Relaxed point defects in Y4ZrN5 (I4/m)

Each is one defect in a periodic cell, named by the atoms that it adds and removes. Nearby atoms may have rearranged, and its site needn't be the most stable one. Unless it was free, the lattice is the bulk crystal's, which may come from another functional.

O in place of one N atom (N39OY32Zr8), relaxed in r2SCAN:
80
Lattice="-7.6168 7.6168 0 7.6168 0 9.6487 15.2337 15.2337 19.2974" pbc="T T T"
N -1.6 4.544 2.402
Y -5.333 8.377 2.418
Y 1.533 3.043 4.824
N 3.812 3.811 4.83
N 0.732 5.43 4.807
N -2.184 6.891 4.826
Zr 0.002 7.621 4.848
Y -3.042 9.146 4.827
N 4.538 1.623 7.239
Zr 3.807 3.811 7.228
Y 0.769 5.337 7.234
N 3.086 5.998 7.237
N 0.001 7.616 7.228
Y 2.284 8.377 7.232
Y -0.764 9.897 7.238
N -1.599 12.161 7.249
N 6.892 2.207 9.65
N 3.826 3.816 9.65
Y 6.067 4.559 9.65
Y 3.042 6.092 9.65
N 5.459 6.891 9.65
N 2.194 8.355 9.65
Y 4.561 9.147 9.65
Y 1.54 10.618 9.65
N 3.803 11.43 9.649
O 0.755 12.994 9.65
N 7.621 7.618 12.02
N 3.069 13.612 12.048
N 9.236 3.092 12.051
Y 8.385 5.338 12.084
Y 5.343 6.857 12.061
N 4.538 9.243 12.061
Y 6.854 9.905 12.078
Zr 3.814 11.423 12.064
N 5.997 12.152 12.061
Y 2.28 16.003 12.06
Y 10.666 6.091 14.474
N 9.804 8.346 14.475
N 6.893 9.803 14.473
Y 9.15 10.66 14.476
Y 6.09 12.193 14.476
N 8.349 13.047 14.493
N 5.433 14.508 14.473
Y 4.575 16.763 14.472
Y 12.96 6.857 16.888
N 12.155 9.243 16.887
N 9.236 10.708 16.897
Zr 11.431 11.423 16.886
Y 8.385 12.955 16.864
N 10.686 13.612 16.9
N 7.621 15.235 16.928
Y 9.897 16.003 16.888
Y 6.854 17.522 16.87
N 5.996 19.769 16.887
Zr 15.205 7.724 19.299
N 14.519 9.778 19.299
Y 13.712 12.191 19.298
Y 10.698 13.707 19.298
N 13.027 14.5 19.299
Zr 15.234 15.222 19.299
N 9.79 15.95 19.299
Y 12.196 16.764 19.298
Y 9.164 18.298 19.298
N 8.348 20.664 19.299
N 16.861 10.701 21.712
Y 16.002 12.954 21.714
Y 12.957 14.469 21.714
N 15.235 15.233 21.72
N 12.154 16.857 21.709
Y 14.47 17.513 21.71
Zr 11.424 19.045 21.721
N 10.703 21.232 21.712
Y 18.283 13.708 24.123
Zr 15.235 15.238 24.101
N 17.421 15.963 24.122
N 14.51 17.42 24.124
N 11.429 19.045 24.118
Y 13.706 19.81 24.121
Y 20.573 14.469 26.532
N 16.861 18.318 26.534

One N vacancy (N39Y32Zr8), relaxed in r2SCAN:
79
Lattice="-7.6168 7.6168 0 7.6168 0 9.6487 15.2337 15.2337 19.2974" pbc="T T T"
N -1.61 4.512 2.412
Y -5.284 8.399 2.412
Y 1.527 3.036 4.823
N 0.728 5.428 4.819
N -2.189 6.889 4.819
Y -3.036 9.148 4.831
N 4.536 1.622 7.232
Zr 3.808 3.808 7.237
Y 0.771 5.32 7.221
N 3.081 5.994 7.232
Y 2.297 8.387 7.221
Y -0.771 9.914 7.221
N -1.622 12.153 7.241
N 0 7.617 7.268
Zr 0 7.617 9.471
N 6.894 2.174 9.648
Y 6.086 4.581 9.642
N 2.174 8.339 9.648
Y 4.581 9.148 9.642
Y 3.036 6.089 9.65
N 5.428 6.889 9.654
Zr 7.617 7.617 9.677
Y 1.527 10.653 9.65
N 3.808 11.425 9.658
N 0.728 13.045 9.654
N 9.234 3.071 12.061
Y 8.388 5.339 12.061
Y 5.339 6.846 12.061
N 7.617 7.617 12.061
N 4.512 9.227 12.061
Y 6.846 9.895 12.061
Zr 3.808 11.425 12.061
N 5.999 12.163 12.061
N 3.105 13.624 12.061
Y 2.278 16.005 12.061
Zr 7.617 7.617 14.445
Y 10.653 6.086 14.48
N 9.806 8.345 14.467
N 6.889 9.806 14.467
Y 9.148 10.653 14.48
N 3.808 11.425 14.464
Y 6.089 12.198 14.472
N 8.339 13.06 14.473
N 5.443 14.511 14.473
Y 4.581 16.761 14.472
Zr 7.617 15.234 14.651
Y 12.937 6.846 16.901
N 12.153 9.239 16.89
N 9.239 10.698 16.881
Zr 11.425 11.425 16.885
Y 8.387 12.937 16.901
N 10.698 13.611 16.89
N 7.617 15.234 16.854
Y 9.914 16.004 16.901
Y 6.846 17.53 16.901
N 5.994 19.77 16.881
N 14.506 9.806 19.303
Y 13.706 12.198 19.299
Y 10.653 13.702 19.29
N 13.06 14.511 19.297
N 9.806 15.961 19.303
Y 12.198 16.761 19.299
Y 9.148 18.27 19.29
N 11.425 19.042 19.306
N 8.339 20.677 19.297
N 16.844 10.721 21.71
Y 16.015 12.901 21.71
Y 12.901 14.452 21.71
N 12.163 16.851 21.71
Y 14.452 17.566 21.71
Zr 11.425 19.042 21.71
N 10.688 21.233 21.71
Y 18.27 13.706 24.12
N 17.407 15.956 24.122
N 14.511 17.407 24.122
N 11.425 19.042 24.113
Y 13.702 19.814 24.129
Y 20.554 14.463 26.518
N 16.856 18.315 26.538
